Relaxed surfaces of NiTa2 (I4/mcm)

Miller indices refer to the conventional cell with roughly a = 6.2 Å, c = 4.8 Å. A slab's termination, or an adsorbate's site, needn't be the most stable one. Unless it was free, the lattice is the bulk crystal's, which may come from another functional.

A (110) slab (8 Ni and 16 Ta atoms), relaxed in r2SCAN with the first 12 atoms held:
24
Lattice="4.8422 0 0 2.4211 4.3759 0 0 0 31.0118" pbc="T T F"
Ta 2.421 0.796 11.826
Ta 2.421 3.58 11.826
Ta 4.842 2.188 13.218
Ni 1.211 0 14.014
Ni 3.632 0 14.014
Ta 2.421 2.188 14.81
Ta 4.842 0.796 16.202
Ta 4.842 3.58 16.202
Ta 2.421 2.188 17.594
Ni 1.211 0 18.39
Ni 3.632 0 18.39
Ta 4.842 2.188 19.186
Ta 4.842 0.826 7.596
Ta 4.842 3.55 7.596
Ta 2.421 2.188 8.627
Ni 1.211 0 9.661
Ni 3.632 0 9.661
Ta 4.842 2.188 10.404
Ta 2.421 0.802 20.586
Ta 2.421 3.574 20.586
Ta 4.842 2.188 21.924
Ni 1.211 0 22.804
Ni 3.632 0 22.804
Ta 2.421 2.188 23.281

A (211) slab (10 Ni and 20 Ta atoms), relaxed in r2SCAN:
30
Lattice="5.001 0 0 1.4847 7.7161 0 0 0 25.7125" pbc="T T F"
Ni 2.139 6.806 7.518
Ta 4.558 3.378 7.878
Ta 1.867 1.304 8.109
Ta 4.601 6.334 8.13
Ni 4.365 0.877 8.502
Ta 1.99 4.399 8.49
Ni 3.242 2.602 9.862
Ta 2.165 6.808 10.038
Ta 4.586 4.836 10.417
Ta 0.734 2.151 10.51
Ta 3.128 0.185 10.829
Ni 2.087 4.363 11.072
Ni 5.9 6.108 12.255
Ta 3.345 2.566 12.479
Ta 0.75 0.574 12.786
Ta 3.391 5.669 12.927
Ta 0.796 3.677 13.234
Ni 3.243 0.134 13.458
Ni 2.055 1.88 14.641
Ta 6.014 6.058 14.884
Ta 3.408 4.092 15.203
Ta 4.556 1.407 15.295
Ta 3.461 7.151 15.675
Ni 0.899 3.641 15.851
Ta 2.151 1.844 17.223
Ni 4.778 5.366 17.211
Ta 2.275 4.939 17.604
Ta 6.026 7.625 17.582
Ta 4.584 2.865 17.835
Ni 3.487 7.153 18.195

A (101) slab (8 Ni and 16 Ta atoms), relaxed in r2SCAN:
24
Lattice="5.001 0 0 1.1721 4.8617 0 0 0 28.9412" pbc="T T F"
Ta 4.353 4.648 7.65
Ni 0.651 0.428 7.765
Ta 1.878 2.704 8.252
Ta 4.282 2.133 9.366
Ni 5.59 4.397 9.715
Ta 1.897 0.261 10.033
Ta 1.913 2.76 11.266
Ni 4.412 3.487 11.612
Ta 4.507 0.888 11.967
Ta 1.952 0.286 13.165
Ni 3.233 2.555 13.517
Ta 5.734 3.271 13.864
Ta 4.58 0.914 15.077
Ni 2.081 1.629 15.424
Ta 3.362 3.899 15.776
Ta 0.807 3.297 16.974
Ni 0.902 0.698 17.329
Ta 3.401 1.425 17.675
Ta 3.417 3.924 18.908
Ni 5.897 4.65 19.227
Ta 1.032 2.052 19.575
Ta 3.435 1.481 20.689
Ni 4.663 3.757 21.176
Ta 2.133 4.399 21.291

A (332) slab (18 Ni and 36 Ta atoms), relaxed in r2SCAN:
54
Lattice="8.4796 0 0 0 8.7518 0 0 0 25.0098" pbc="T T F"
Ni 7.343 4.435 7.537
Ni 7.343 8.693 7.537
Ta 3 5.273 7.714
Ta 0.365 6.564 7.657
Ta 5.93 6.564 7.663
Ta 3 7.854 7.714
Ni 5.176 0.07 8.639
Ni 5.176 4.306 8.639
Ta 3.632 2.188 8.722
Ta 0.948 0.754 8.792
Ta 6.615 2.188 8.791
Ta 0.948 3.621 8.792
Ni 3.131 0.018 10.024
Ni 3.131 4.358 10.024
Ta 7.359 5.16 9.996
Ta 1.67 6.564 10.024
Ta 7.359 7.968 9.996
Ta 4.599 6.564 10.054
Ta 5.286 0.799 11.226
Ta 8.052 2.188 11.182
Ta 5.286 3.577 11.226
Ta 2.466 2.188 11.332
Ni 1.037 4.378 11.277
Ni 1.037 8.75 11.277
Ta 6.021 6.564 12.41
Ni 7.443 0.016 12.505
Ni 7.443 4.36 12.505
Ta 3.203 5.166 12.505
Ta 3.203 7.961 12.505
Ta 0.384 6.564 12.6
Ta 3.939 2.188 13.678
Ni 5.369 4.378 13.733
Ni 5.369 8.75 13.733
Ta 1.12 0.799 13.784
Ta 6.833 2.188 13.828
Ta 1.12 3.577 13.784
Ni 3.275 0.018 14.986
Ni 3.275 4.358 14.986
Ta 7.526 5.16 15.014
Ta 1.807 6.564 14.956
Ta 4.735 6.564 14.986
Ta 7.526 7.968 15.014
Ta 5.457 0.754 16.218
Ta 8.271 2.188 16.219
Ta 5.457 3.621 16.218
Ta 2.774 2.188 16.288
Ni 1.23 0.07 16.37
Ni 1.23 4.306 16.37
Ta 3.405 5.273 17.296
Ta 0.475 6.564 17.347
Ta 3.405 7.854 17.296
Ta 6.041 6.564 17.353
Ni 7.542 4.435 17.473
Ni 7.542 8.693 17.473

A (100) slab (10 Ni and 20 Ta atoms), relaxed in r2SCAN:
30
Lattice="4.8422 0 0 0 6.1884 0 0 0 29.2451" pbc="T T F"
Ta 0 2.051 7.725
Ta 2.421 4.137 7.725
Ni 1.211 0 8.377
Ni 3.632 0 8.377
Ta 2.421 2.098 9.423
Ta 0 4.09 9.423
Ta 0 1.006 10.534
Ta 2.421 5.183 10.534
Ni 1.211 3.094 11.544
Ni 3.632 3.094 11.544
Ta 2.421 0.981 12.498
Ta 0 5.207 12.498
Ta 0 2.096 13.641
Ta 2.421 4.092 13.641
Ni 1.211 0 14.623
Ni 3.632 0 14.623
Ta 2.421 2.096 15.604
Ta 0 4.092 15.604
Ta 0 0.981 16.747
Ta 2.421 5.207 16.747
Ni 1.211 3.094 17.702
Ni 3.632 3.094 17.702
Ta 2.421 1.006 18.711
Ta 0 5.183 18.711
Ta 0 2.098 19.822
Ta 2.421 4.09 19.822
Ni 1.211 0 20.868
Ni 3.632 0 20.868
Ta 2.421 2.051 21.52
Ta 0 4.137 21.52

A (001) slab (20 Ni and 40 Ta atoms), relaxed in r2SCAN:
60
Lattice="8.7518 0 0 0 8.7518 0 0 0 27.0054" pbc="T T F"
Ni 0 0 7.51
Ni 4.376 0 7.51
Ta 6.564 0.709 8.749
Ta 2.188 8.043 8.749
Ta 0.786 2.12 8.802
Ta 3.59 2.12 8.802
Ta 5.161 6.632 8.802
Ta 7.966 6.632 8.802
Ta 6.564 3.512 8.85
Ta 2.188 5.24 8.85
Ni 0 4.376 9.751
Ni 4.376 4.376 9.751
Ni 0 0 9.9
Ni 4.376 0 9.9
Ta 2.188 3.597 11.04
Ta 6.564 5.154 11.04
Ta 2.188 0.805 11.129
Ta 5.163 2.198 11.088
Ta 7.965 2.198 11.088
Ta 0.787 6.554 11.088
Ta 3.589 6.554 11.088
Ta 6.564 7.946 11.129
Ni 0 0 12.306
Ni 4.376 0 12.306
Ni 0 4.376 12.258
Ni 4.376 4.376 12.258
Ta 6.564 0.797 13.508
Ta 0.797 2.188 13.503
Ta 3.578 2.188 13.503
Ta 6.564 3.579 13.497
Ta 2.188 5.173 13.497
Ta 5.173 6.564 13.503
Ta 7.954 6.564 13.503
Ta 2.188 7.955 13.508
Ni 0 0 14.747
Ni 4.376 0 14.747
Ni 0 4.376 14.699
Ni 4.376 4.376 14.699
Ta 5.163 2.178 15.918
Ta 7.965 2.178 15.918
Ta 2.188 3.57 15.876
Ta 6.564 5.181 15.876
Ta 0.787 6.574 15.918
Ta 3.589 6.574 15.918
Ta 2.188 0.778 15.966
Ta 6.564 7.973 15.966
Ni 0 4.376 17.105
Ni 4.376 4.376 17.105
Ni 0 0 17.254
Ni 4.376 0 17.254
Ta 6.564 0.864 18.155
Ta 0.786 2.256 18.203
Ta 3.59 2.256 18.203
Ta 5.161 6.496 18.203
Ta 7.966 6.496 18.203
Ta 2.188 7.888 18.155
Ta 6.564 3.667 18.256
Ta 2.188 5.085 18.256
Ni 0 4.376 19.495
Ni 4.376 4.376 19.495

A (321) slab (14 Ni and 28 Ta atoms), relaxed in r2SCAN with the first 15 atoms held:
42
Lattice="5.001 0 0 -0.8595 11.4605 0 0 0 26.077" pbc="T T F"
Ta 4.304 0.479 11.2
Ni 2.071 6.566 11.347
Ta 3.399 8.828 11.42
Ta -0.43 6.262 12.083
Ni 0.899 8.524 12.156
Ta 4.526 3.15 12.303
Ta 1.96 4.395 12.818
Ta 1.914 1.283 13.038
Ni -0.273 10.482 12.965
Ta 2.227 10.178 13.701
Ni 4.415 0.979 13.774
Ta 2.181 7.065 13.921
Ta -0.384 8.311 14.435
Ni 3.243 2.937 14.583
Ta 4.571 5.199 14.656
Ta 0.678 2.88 7.689
Ta 3.051 3.95 8.11
Ni 0.951 10.203 8.178
Ta 3.031 1.062 8.285
Ni 0.525 0.663 8.816
Ta 3.4 9.878 8.899
Ta 3.398 6.866 9.191
Ta 0.728 5.011 9.625
Ta 0.848 8.061 9.626
Ni 4.419 2.658 9.789
Ta 1.888 2.379 10.496
Ni 3.235 4.63 10.536
Ta 0.996 10.708 10.665
Ta 0.731 2.635 15.296
Ni 2.075 4.916 15.384
Ta -0.158 10.995 15.533
Ta 3.141 0.8 16.064
Ni 0.921 6.873 16.311
Ta 2.251 9.12 16.255
Ta 3.441 6.536 16.856
Ta 3.323 3.461 17.12
Ni -0.273 8.792 17.066
Ta 0.75 4.6 17.491
Ta 0.702 1.708 17.837
Ni 3.535 10.787 17.866
Ta 1.006 10.667 18.215
Ni 3.181 1.334 18.557

A (312) slab (14 Ni and 28 Ta atoms), relaxed in r2SCAN:
42
Lattice="5.001 0 0 0.3126 12.1819 0 0 0 25.5536" pbc="T T F"
Ni 0.945 11.31 7.554
Ta 0.863 8.82 8.159
Ta 3.389 10.908 8.19
Ta 1.867 1.307 8.535
Ta 4.541 3.317 8.692
Ni 4.396 0.772 8.867
Ni 2.112 6.833 8.944
Ta 2 4.256 9.466
Ta 4.605 6.185 9.46
Ta 3.399 8.876 9.971
Ta 1.006 10.909 9.997
Ni 3.24 2.198 10.508
Ni 0.893 8.284 10.5
Ta 3.459 11.818 10.991
Ta 0.733 1.655 11.062
Ta 4.578 4.289 11.458
Ta 2.167 6.25 11.503
Ni 2.076 3.676 12.027
Ni 4.744 9.765 12.025
Ta 4.605 7.186 12.48
Ta 2.237 9.206 12.578
Ta 1.045 11.817 12.976
Ta 3.365 1.656 13.074
Ni 0.894 5.166 13.527
Ni 3.539 11.259 13.529
Ta 0.802 2.592 14.051
Ta 3.393 4.553 14.095
Ta 2.236 7.187 14.491
Ta 4.824 9.205 14.563
Ni 4.73 6.644 15.045
Ni 2.077 0.558 15.053
Ta 2.276 10.114 15.557
Ta 4.884 12.147 15.582
Ta 3.365 2.657 16.093
Ta 0.97 4.586 16.088
Ni 0.858 2.009 16.609
Ni 3.574 8.069 16.686
Ta 3.429 5.524 16.862
Ta 1.103 7.535 17.019
Ta 2.106 0.021 17.395
Ta 4.894 10.115 17.363
Ni 2.337 9.714 17.999

A (310) slab (12 Ni and 24 Ta atoms), relaxed in r2SCAN:
36
Lattice="4.8422 0 0 2.4211 9.7848 0 0 0 25.3969" pbc="T T F"
Ta 2.421 9.459 7.643
Ta 2.421 6.304 7.666
Ni 1.199 3.908 7.791
Ni 3.644 3.908 7.791
Ta 2.421 1.592 8.168
Ta 4.842 8.087 8.207
Ta 4.842 5.637 9.397
Ta 4.842 2.317 9.509
Ni 1.212 0.003 9.807
Ni 3.63 0.003 9.807
Ta 2.421 4.185 10.016
Ta 2.421 7.462 10.049
Ta 2.421 1.723 11.386
Ta 4.842 8.172 11.469
Ni 3.631 5.847 11.699
Ni 6.053 5.847 11.699
Ta 4.842 3.556 11.986
Ta 4.842 0.284 12.094
Ta 2.421 7.544 13.303
Ta 2.421 4.272 13.41
Ni 1.21 1.981 13.698
Ni 3.632 1.981 13.698
Ta 4.842 9.44 13.928
Ta 4.842 6.105 14.011
Ta 4.842 0.366 15.348
Ta 4.842 3.643 15.381
Ni 3.633 7.824 15.59
Ni 6.051 7.824 15.59
Ta 2.421 5.511 15.888
Ta 2.421 2.191 16
Ta 4.842 6.235 17.229
Ta 4.842 9.525 17.19
Ni 1.222 3.92 17.606
Ni 3.62 3.92 17.606
Ta 4.842 1.524 17.731
Ta 2.421 8.154 17.754

A (112) slab (10 Ni and 20 Ta atoms), relaxed in r2SCAN:
30
Lattice="5.001 0 0 0 8.7518 0 0 0 24.7213" pbc="T T F"
Ta 1.895 2.188 7.719
Ni 0.608 0.058 8.08
Ni 0.608 4.318 8.08
Ta 3.128 5.166 8.256
Ta 3.128 7.962 8.256
Ta 4.325 2.188 8.909
Ta 0.692 6.564 9.419
Ta 1.927 0.774 10.23
Ta 1.927 3.602 10.23
Ni 4.442 4.394 10.253
Ni 4.442 8.734 10.253
Ta 3.108 6.564 10.893
Ta 4.513 2.188 11.747
Ni 3.243 4.401 12.361
Ta 0.742 5.173 12.361
Ta 0.742 7.954 12.361
Ni 3.243 8.726 12.361
Ta 1.972 2.188 12.974
Ta 3.378 6.564 13.828
Ta 4.559 0.774 14.491
Ta 4.559 3.602 14.491
Ni 2.043 4.394 14.468
Ni 2.043 8.734 14.468
Ta 0.793 6.564 15.302
Ta 2.16 2.188 15.813
Ta 3.358 5.166 16.465
Ta 3.358 7.962 16.465
Ni 0.876 0.058 16.642
Ni 0.876 4.318 16.642
Ta 4.591 2.188 17.002

A (111) slab (28 Ni and 56 Ta atoms), relaxed in r2SCAN:
84
Lattice="8.7518 0 0 0 13.053 0 0 0 26.263" pbc="T T F"
Ta 0.867 4.368 7.712
Ta 3.509 4.368 7.712
Ta 2.188 6.95 8.106
Ta 6.564 0.765 8.272
Ni 4.409 2.002 8.264
Ni 8.719 2.002 8.264
Ni 0.067 8.453 8.269
Ni 4.309 8.453 8.269
Ta 6.564 3.524 8.599
Ta 2.188 9.846 8.632
Ta 5.121 6.186 9.103
Ta 8.007 6.186 9.103
Ta 0.814 12.677 9.178
Ta 3.562 12.677 9.178
Ta 2.188 2.319 9.57
Ta 6.564 8.908 9.624
Ni 4.45 10.373 9.755
Ni 8.678 10.373 9.755
Ni 4.378 3.807 9.926
Ni 8.75 3.807 9.926
Ta 2.188 5.232 10.166
Ta 6.564 11.852 10.174
Ta 5.149 1.446 10.696
Ta 7.979 1.446 10.696
Ta 0.787 8.004 10.681
Ta 3.589 8.004 10.681
Ta 2.188 10.71 11.245
Ta 6.564 4.235 11.328
Ni 0.003 5.639 11.524
Ni 4.373 5.639 11.524
Ni 0.001 12.129 11.519
Ni 4.375 12.129 11.519
Ta 2.188 0.533 11.719
Ta 6.564 7.094 11.723
Ta 0.797 3.267 12.32
Ta 3.579 3.267 12.32
Ta 5.174 9.787 12.287
Ta 7.954 9.787 12.287
Ta 2.188 6.009 12.933
Ta 6.564 12.521 12.961
Ni 0.01 0.887 13.131
Ni 4.366 0.887 13.131
Ni 4.386 7.435 13.132
Ni 8.742 7.435 13.132
Ta 6.564 2.313 13.331
Ta 2.188 8.855 13.302
Ta 5.173 5.056 13.943
Ta 7.955 5.056 13.943
Ta 0.798 11.588 13.976
Ta 3.578 11.588 13.976
Ta 2.188 1.229 14.54
Ta 6.564 7.79 14.544
Ni 4.379 2.684 14.739
Ni 8.749 2.684 14.739
Ni 4.377 9.247 14.744
Ni 8.751 9.247 14.744
Ta 2.188 4.087 14.935
Ta 6.564 10.666 15.018
Ta 5.163 0.319 15.582
Ta 7.965 0.319 15.582
Ta 0.773 6.877 15.567
Ta 3.603 6.877 15.567
Ta 6.564 3.091 16.097
Ta 2.188 9.524 16.089
Ni 0.002 4.516 16.337
Ni 4.374 4.516 16.337
Ni 0.074 11.003 16.508
Ni 4.302 11.003 16.508
Ta 2.188 12.467 16.639
Ta 6.564 6.004 16.693
Ta 5.189 8.699 17.085
Ta 7.938 8.699 17.085
Ta 0.745 2.137 17.16
Ta 3.631 2.137 17.16
Ta 6.564 11.53 17.631
Ta 2.188 4.799 17.664
Ni 0.033 6.321 17.999
Ni 4.343 6.321 17.999
Ta 2.188 7.557 17.991
Ni 4.443 12.923 17.994
Ni 8.684 12.923 17.994
Ta 6.564 1.373 18.157
Ta 5.243 3.955 18.551
Ta 7.884 3.955 18.551

A (301) slab (24 Ni and 48 Ta atoms), relaxed in r2SCAN:
72
Lattice="6.1884 0 0 0 15.7897 0 0 0 26.2867" pbc="T T F"
Ni 0.032 14.639 7.571
Ta 4.179 13.131 8.103
Ta 2.037 2.701 8.25
Ta 1.135 5.286 8.154
Ta 5.177 10.612 8.199
Ni 0.018 1.093 8.362
Ni 3.144 8.953 8.434
Ta 5.254 7.473 8.915
Ta 0.936 12.726 8.896
Ta 2.177 15.405 8.889
Ta 4.008 4.891 8.969
Ni 6.088 3.372 9.296
Ni 3.013 11.26 9.284
Ta 4.049 1.869 9.819
Ta 0.945 9.749 9.774
Ta 5.253 14.993 9.848
Ta 2.177 7.051 9.857
Ni 6.186 5.563 10.335
Ni 3.082 13.462 10.312
Ta 5.21 11.972 10.742
Ta 0.971 1.387 10.767
Ta 2.114 4.061 10.769
Ta 4.077 9.292 10.751
Ni 0.006 7.783 11.25
Ni 3.097 15.68 11.246
Ta 4.079 6.3 11.705
Ta 2.089 11.513 11.738
Ta 0.974 14.197 11.679
Ta 5.19 3.628 11.759
Ni 3.078 2.115 12.209
Ni 6.18 10.01 12.184
Ta 5.197 0.64 12.617
Ta 2.11 8.526 12.605
Ta 4.064 13.763 12.73
Ta 0.97 5.867 12.751
Ni 6.187 12.251 13.129
Ni 3.092 4.356 13.157
Ta 4.064 10.74 13.536
Ta 0.97 2.843 13.557
Ta 2.102 0.177 13.669
Ta 5.204 8.081 13.682
Ni 3.085 6.597 14.103
Ni 6.172 14.492 14.077
Ta 5.183 5.093 14.549
Ta 2.095 12.978 14.528
Ta 4.068 2.41 14.608
Ta 0.984 10.306 14.581
Ni 0.002 0.926 15.04
Ni 3.1 8.824 15.037
Ta 2.116 4.635 15.544
Ta 0.983 7.314 15.536
Ta 5.208 12.545 15.518
Ta 4.065 15.219 15.52
Ni 6.176 3.145 15.974
Ni 3.092 11.044 15.952
Ta 2.159 1.614 16.439
Ta 5.271 9.555 16.43
Ta 4.04 6.857 16.513
Ta 0.954 14.737 16.468
Ni 6.107 5.346 17.003
Ni 2.994 13.234 16.991
Ta 0.914 11.715 17.317
Ta 5.271 1.201 17.397
Ta 4.03 3.88 17.39
Ta 2.16 9.134 17.372
Ni 0.05 7.654 17.852
Ni 3.112 15.514 17.925
Ta 5.132 13.905 18.037
Ta 2.082 5.994 18.087
Ta 4.229 11.32 18.133
Ta 1.085 3.475 18.184
Ni 3.126 1.967 18.716

A (103) slab (28 Ni and 56 Ta atoms), relaxed in r2SCAN:
84
Lattice="6.1884 0 0 0 19.1864 0 0 0 25.8326" pbc="T T F"
Ni 0.045 18.271 7.507
Ta 0.994 3.229 7.9
Ta 4.082 12.857 7.884
Ni 0.097 5.697 8.205
Ni 3.186 15.328 8.192
Ta 5.243 1.376 8.269
Ta 2.16 11.03 8.268
Ta 2.069 0.321 8.541
Ta 5.193 9.943 8.572
Ni 0.005 12.276 8.925
Ni 3.092 2.662 8.958
Ta 0.988 8.006 8.999
Ta 4.129 17.607 8.958
Ta 4.131 6.914 9.246
Ta 1.035 16.571 9.194
Ta 2.056 5.057 9.731
Ni 3.103 9.232 9.726
Ta 5.16 14.672 9.71
Ta 5.139 3.983 9.794
Ta 2.05 13.599 9.775
Ni 0.009 18.859 9.834
Ta 4.068 11.658 10.424
Ta 0.96 2.069 10.467
Ni 6.157 6.282 10.59
Ni 3.08 15.9 10.572
Ta 4.059 0.96 10.722
Ta 0.984 10.55 10.67
Ta 5.184 8.637 11.23
Ni 3.096 3.293 11.337
Ni 0.006 12.894 11.309
Ta 2.1 18.236 11.263
Ta 2.098 7.533 11.498
Ta 5.197 17.141 11.524
Ta 4.067 5.613 11.977
Ta 0.983 15.224 11.96
Ni 3.081 9.897 12.107
Ni 6.176 0.31 12.152
Ta 0.98 4.554 12.318
Ta 4.079 14.143 12.291
Ta 5.183 2.654 12.781
Ta 2.093 12.243 12.751
Ni 6.166 6.905 12.916
Ni 3.075 16.498 12.916
Ta 2.093 1.566 13.082
Ta 5.183 11.155 13.051
Ta 0.98 9.256 13.515
Ta 4.079 18.853 13.542
Ni 3.081 3.912 13.726
Ni 6.176 13.5 13.681
Ta 4.067 8.196 13.856
Ta 0.983 17.772 13.873
Ta 2.098 6.276 14.334
Ta 5.197 15.855 14.309
Ni 0.006 0.916 14.523
Ni 3.096 10.516 14.495
Ta 5.184 5.173 14.603
Ta 2.1 14.76 14.569
Ta 4.059 12.849 15.111
Ta 0.984 3.259 15.162
Ni 6.157 7.527 15.243
Ni 3.08 17.096 15.26
Ta 4.068 2.151 15.408
Ta 0.96 11.74 15.365
Ta 5.139 9.827 16.038
Ni 0.009 14.137 15.999
Ta 2.05 0.211 16.058
Ni 3.103 4.578 16.107
Ta 2.056 8.752 16.102
Ta 5.16 18.323 16.122
Ta 4.131 6.895 16.587
Ta 1.035 16.424 16.639
Ta 0.988 5.803 16.833
Ni 0.005 1.533 16.908
Ni 3.092 11.147 16.875
Ta 4.129 15.389 16.874
Ta 5.193 3.867 17.261
Ta 2.069 13.488 17.292
Ta 2.16 2.78 17.565
Ni 0.097 8.112 17.627
Ta 5.243 12.433 17.564
Ni 3.186 17.668 17.64
Ta 4.082 0.952 17.949
Ta 0.994 10.58 17.933
Ni 0.045 14.725 18.326
